Relaxed structures: In0.75Ga0.25As/In0.5Ga0.5As0.8125P0.1875 on InP(001)

Each layer is strained to the substrate's lattice, and an alloy is one quasirandom cell.

A superlattice of the two layers (As43Ga17In31P5), relaxed in r2SCAN:
96
Lattice="8.3226 0 0 0 8.3226 0 0 0 35.5314" pbc="T T T"
In 8.291 4.232 0.725
In 4.168 8.307 0.725
In 8.302 8.254 0.738
Ga 4.188 4.195 0.752
As 2.182 4.214 2.178
As 6.137 4.181 2.227
As 2.089 8.286 2.28
As 6.222 8.316 2.302
In 2.136 2.112 3.757
In 6.189 2.105 3.809
In 6.179 6.23 3.843
In 2.151 6.223 3.873
As 0.012 2.097 5.263
As 8.308 6.237 5.327
As 4.15 2.088 5.455
As 4.187 6.245 5.539
Ga 4.175 0.035 6.863
In 8.3 0.031 6.851
Ga 4.177 4.136 6.859
In 8.298 4.14 6.853
As 2.183 0.005 8.276
As 6.14 4.066 8.345
As 2.176 4.16 8.255
As 6.131 0.103 8.365
In 2.131 2.095 9.829
Ga 6.177 2.099 9.826
In 2.147 6.23 9.827
In 6.184 6.232 9.83
As 8.22 2.082 11.205
As 0.007 6.246 11.309
As 4.253 2.163 11.37
As 4.163 6.154 11.477
In 8.305 0.034 12.836
In 8.317 4.132 12.835
In 4.179 0.027 12.897
Ga 4.179 4.13 12.854
As 2.19 4.111 14.303
As 6.144 4.145 14.308
As 2.065 0.037 14.416
As 6.261 0.008 14.445
In 2.121 6.207 15.888
In 6.215 6.194 15.92
In 2.129 2.105 16.003
In 6.208 2.12 15.954
As 0.01 6.136 17.429
As 8.304 2.178 17.494
As 4.165 6.246 17.531
As 4.198 2.062 17.622
Ga 4.18 4.19 18.903
Ga 8.308 4.181 18.884
In 8.269 8.295 18.927
Ga 4.226 8.274 18.961
As 2.077 4.175 20.204
As 6.249 4.253 20.277
As 2.185 8.311 20.312
P 6.144 8.212 20.382
In 2.132 2.119 21.802
In 6.197 2.065 21.756
In 2.066 6.208 21.836
Ga 6.247 6.245 21.751
P 8.187 6.245 23.142
As 8.313 2.067 23.265
As 4.285 6.142 23.258
As 4.178 2.181 23.416
In 8.271 4.234 24.713
In 8.269 8.238 24.728
Ga 4.213 4.218 24.785
In 4.198 8.268 24.795
As 2.165 4.28 26.154
As 6.158 4.174 26.279
As 2.053 8.196 26.268
As 6.257 8.312 26.39
In 2.113 2.105 27.647
Ga 6.219 2.113 27.667
Ga 2.064 6.206 27.678
Ga 6.264 6.209 27.688
P 8.319 6.143 28.943
As 4.172 6.245 29.041
As 8.22 2.177 29.056
As 4.275 2.067 29.165
Ga 4.201 4.208 30.435
Ga 8.283 4.246 30.37
In 8.254 8.243 30.429
Ga 4.247 8.263 30.49
As 2.06 4.19 31.68
As 6.262 4.288 31.812
As 2.178 8.31 31.801
P 6.155 8.194 31.92
In 6.222 2.073 33.249
In 2.101 2.13 33.274
In 2.058 6.208 33.333
Ga 6.25 6.249 33.318
P 8.21 6.251 34.691
As 8.318 2.075 34.788
As 4.255 6.14 34.782
As 4.168 2.199 34.86
